Relaxed structures: Fm-3m Rh2P(110) on Cmce LaOS(201)

5 cells of Rh2P(110) on 2 of LaOS(201), with [1-1-1] along [1-1-2]; the film is strained by +2.2% and −3.8% in the plane and +2.1% along its normal. The learned potential PET-MAD placed the film on the substrate, for up to three pairs of terminations. DFT then relaxed up to 6 Å on each side of the interface, with the rest of the substrate held and the rest of the film rigid, and the same atoms of each slab alone.

The interface (36 La, 36 O, 30 P, 60 Rh and 36 S atoms), relaxed in r2SCAN+rVV10:
198
Lattice="2.9637 8.8638 0 -11.8549 0 0 0 0 44.8" pbc="T T F"
S -7.188 0.843 6.767
S -1.26 0.843 6.767
O -10.08 4.88 6.863
O -4.152 4.88 6.863
La -5.636 3.347 7.264
La 0.291 3.347 7.264
S -5.787 0.544 8.291
S 0.141 0.544 8.291
La -8.98 5.381 8.649
La -3.052 5.381 8.649
O -7.289 3.624 8.886
O -1.362 3.624 8.886
O -10.223 3.463 9.151
O -4.295 3.463 9.151
La -8.66 1.593 9.316
La -2.733 1.593 9.316
S -5.142 7.49 9.528
S 0.786 7.49 9.528
S -6.684 6.521 10.601
S -0.757 6.521 10.601
La -5.834 3.405 10.928
La 0.094 3.405 10.928
O -10.276 1.47 11.158
O -4.348 1.47 11.158
O -7.33 1.611 11.247
O -1.403 1.611 11.247
La -8.883 8.54 11.514
La -2.956 8.54 11.514
S -9.628 5.52 11.73
S -3.7 5.52 11.73
S -8.152 4.492 12.84
S -2.224 4.492 12.84
La -8.891 1.43 13.074
La -2.964 1.43 13.074
O -7.442 8.43 13.39
O -4.478 8.43 13.39
O -1.514 8.43 13.39
O 1.449 8.43 13.39
La -5.928 6.566 13.707
La 0 6.566 13.707
S -5.188 3.503 13.941
S 0.739 3.503 13.941
S -6.667 2.513 15.043
S -0.739 2.513 15.043
La -8.891 8.315 15.277
La -2.964 8.315 15.277
O -7.377 6.451 15.594
O -4.413 6.451 15.594
O -1.45 6.451 15.594
O 1.514 6.451 15.594
La -8.891 4.587 15.91
La -2.964 4.587 15.91
S -9.631 1.524 16.144
S -3.703 1.524 16.144
S -8.152 0.535 17.246
S -2.224 0.535 17.246
La -5.928 6.336 17.481
La 0 6.336 17.481
O -7.442 4.472 17.797
O -4.478 4.472 17.797
O -1.514 4.472 17.797
O 1.449 4.472 17.797
La -5.928 2.608 18.113
La 0 2.608 18.113
S -8.152 8.409 18.347
S -2.224 8.409 18.347
S -3.703 7.42 19.449
S 2.224 7.42 19.449
La -8.891 4.357 19.684
La -2.964 4.357 19.684
O -10.341 2.494 20
O -7.377 2.494 20
O -4.413 2.494 20
O -1.45 2.494 20
La -8.891 0.629 20.316
La -2.964 0.629 20.316
S -6.667 6.431 20.551
S -0.739 6.431 20.551
S 0.773 5.448 21.622
S -5.209 5.403 21.667
La -5.932 2.36 21.912
La 0.053 2.414 21.869
O -10.418 0.502 22.186
O -7.468 0.481 22.186
O -4.441 0.548 22.185
O -1.466 0.541 22.262
La -8.917 7.443 22.463
La -2.972 7.534 22.46
S -2.123 4.515 22.693
S -8.373 4.313 22.846
S -3.486 3.467 23.925
La -9.002 0.345 24.085
La -2.84 0.412 24.102
S -9.843 3.44 24.112
O -7.279 7.172 24.2
O -1.438 7.575 24.274
O 1.41 7.199 24.401
O -4.439 7.36 24.444
La -5.796 5.368 24.7
S -6.733 2.179 24.945
La -0.361 5.573 24.893
S -4.877 1.906 25.846
S -11.338 0.797 25.99
La -8.771 6.836 26.02
La -2.923 8.085 26.08
S -0.713 2.711 26.328
O -7.311 5.121 26.397
O -1.842 6.081 26.558
Rh -10.262 0.014 27.994
Rh -2.199 2.673 28.113
Rh 0.431 3.589 28.126
Rh -8.643 4.361 28.11
Rh -6.057 5.268 28.101
Rh -0.781 7.085 28.131
Rh -7.604 0.877 28.238
Rh -4.9 1.8 28.159
Rh -3.415 6.187 28.209
P -5.353 7.527 28.242
P -3.007 0.448 28.297
P -9.486 2.24 28.323
P -4.119 3.993 28.338
P 1.212 5.713 28.32
Rh 1.804 7.937 28.315
P -0.85 3.113 30.128
Rh -6.662 7.11 30.119
P -8.591 8.416 30.099
Rh -4.281 -0.001 30.174
Rh -1.623 0.935 30.201
P -6.23 1.324 30.152
Rh -10.802 1.757 30.163
Rh -8.139 2.683 30.209
Rh -5.459 3.556 30.195
Rh -2.77 4.4 30.201
P -7.373 4.87 30.151
Rh -0.12 5.324 30.195
Rh -9.289 6.15 30.178
P -2.057 6.643 30.179
Rh -3.994 7.957 30.173
Rh -7.527 0.888 32.148
Rh 0.465 3.531 32.149
Rh -6.066 5.334 32.143
Rh 1.963 7.976 32.133
Rh -7.244 8.85 32.141
P -2.941 0.447 32.164
Rh -4.878 1.764 32.152
P -9.465 2.207 32.168
Rh -2.197 2.663 32.183
P -4.13 3.986 32.176
Rh -8.717 4.434 32.177
P 1.211 5.759 32.168
Rh -3.378 6.202 32.15
Rh -0.722 7.091 32.16
P -5.312 7.537 32.15
Rh -4.262 0.004 34.137
Rh -1.622 0.879 34.137
P -6.202 1.33 34.121
Rh -10.782 1.777 34.137
Rh -8.142 2.652 34.137
P -0.867 3.102 34.121
Rh -5.447 3.549 34.137
Rh -2.808 4.425 34.137
P -7.387 4.875 34.121
Rh -0.113 5.322 34.137
Rh -9.328 6.198 34.137
P -2.052 6.648 34.121
Rh -6.633 7.095 34.137
Rh -3.993 7.97 34.137
P -8.573 8.421 34.121
Rh -7.531 0.886 36.086
Rh -4.873 1.768 36.084
Rh -2.196 2.658 36.086
Rh 0.462 3.541 36.084
Rh -8.716 4.431 36.086
Rh -6.058 5.313 36.084
Rh -3.381 6.204 36.086
Rh -0.724 7.086 36.084
Rh 1.954 7.977 36.086
Rh -7.244 8.859 36.084
P -2.941 0.442 36.153
P -9.461 2.215 36.153
P -4.126 3.988 36.153
P 1.208 5.761 36.153
P -5.312 7.533 36.153
P -6.2 1.326 37.983
P -0.865 3.099 37.983
P -7.385 4.872 37.983
P -2.05 6.645 37.983
P -8.571 8.417 37.983
Rh -1.603 0.882 38.059
Rh -10.794 1.771 38.058
Rh -8.123 2.655 38.059
Rh -5.459 3.543 38.058
Rh -2.788 4.428 38.059
Rh -0.124 5.316 38.058
Rh -9.308 6.201 38.059
Rh -6.644 7.089 38.058
Rh -3.974 7.973 38.059
Rh -1.31 8.862 38.058

The strained slab of Fm-3m Rh2P(110) alone (30 P and 60 Rh atoms), relaxed in r2SCAN+rVV10:
90
Lattice="2.9637 8.8638 0 -11.8549 0 0 0 0 23.04" pbc="T T F"
Rh -7.502 0.858 6.603
Rh -4.836 1.751 6.603
Rh -2.168 2.631 6.603
Rh 0.499 3.524 6.603
Rh -8.688 4.403 6.603
Rh -6.021 5.297 6.603
Rh -3.353 6.176 6.603
Rh -0.687 7.069 6.603
Rh 1.982 7.949 6.603
Rh -7.207 8.842 6.603
P -2.909 0.418 6.653
P -9.429 2.191 6.653
P -4.095 3.964 6.653
P 1.24 5.736 6.653
P -5.28 7.509 6.653
P -6.17 1.305 8.519
P -0.835 3.077 8.519
P -7.355 4.85 8.519
P -2.021 6.623 8.519
P -8.541 8.396 8.519
Rh -1.582 0.862 8.566
Rh -10.758 1.747 8.566
Rh -8.102 2.635 8.566
Rh -5.423 3.52 8.566
Rh -2.768 4.407 8.566
Rh -0.088 5.293 8.566
Rh -9.288 6.18 8.566
Rh -6.608 7.066 8.566
Rh -3.953 7.953 8.566
Rh -1.274 8.838 8.566
P -2.91 0.418 10.541
Rh -7.495 0.867 10.529
Rh -4.847 1.743 10.529
P -9.431 2.191 10.541
Rh -2.16 2.639 10.529
Rh 0.488 3.515 10.529
P -4.096 3.964 10.541
Rh -8.68 4.412 10.529
Rh -6.032 5.288 10.529
P 1.239 5.736 10.541
Rh -3.345 6.185 10.529
Rh -0.698 7.061 10.529
P -5.282 7.509 10.541
Rh 1.989 7.957 10.529
Rh -7.218 8.834 10.529
Rh -1.591 0.856 12.51
P -6.171 1.307 12.494
Rh -10.751 1.754 12.51
Rh -8.112 2.629 12.51
P -0.836 3.079 12.494
Rh -5.417 3.526 12.51
Rh -2.777 4.402 12.51
P -7.357 4.852 12.494
Rh -0.082 5.299 12.51
Rh -9.297 6.175 12.51
P -2.022 6.625 12.494
Rh -6.602 7.072 12.51
Rh -3.962 7.947 12.51
P -8.542 8.398 12.494
Rh -1.267 8.845 12.51
P -2.91 0.419 14.526
Rh -7.5 0.863 14.459
Rh -4.842 1.745 14.457
P -9.431 2.192 14.526
Rh -2.165 2.635 14.459
Rh 0.492 3.518 14.457
P -4.096 3.965 14.526
Rh -8.685 4.408 14.459
Rh -6.028 5.29 14.457
P 1.239 5.738 14.526
Rh -3.351 6.181 14.459
Rh -0.693 7.063 14.457
P -5.281 7.51 14.526
Rh 1.984 7.954 14.459
Rh -7.213 8.836 14.457
Rh -1.572 0.859 16.432
P -6.169 1.303 16.356
Rh -10.763 1.748 16.431
Rh -8.092 2.632 16.432
P -0.834 3.076 16.356
Rh -5.428 3.52 16.431
Rh -2.758 4.405 16.432
P -7.355 4.849 16.356
Rh -0.094 5.293 16.431
Rh -9.278 6.178 16.432
P -2.02 6.622 16.356
Rh -6.614 7.066 16.431
Rh -3.943 7.95 16.432
P -8.54 8.394 16.356
Rh -1.279 8.839 16.431
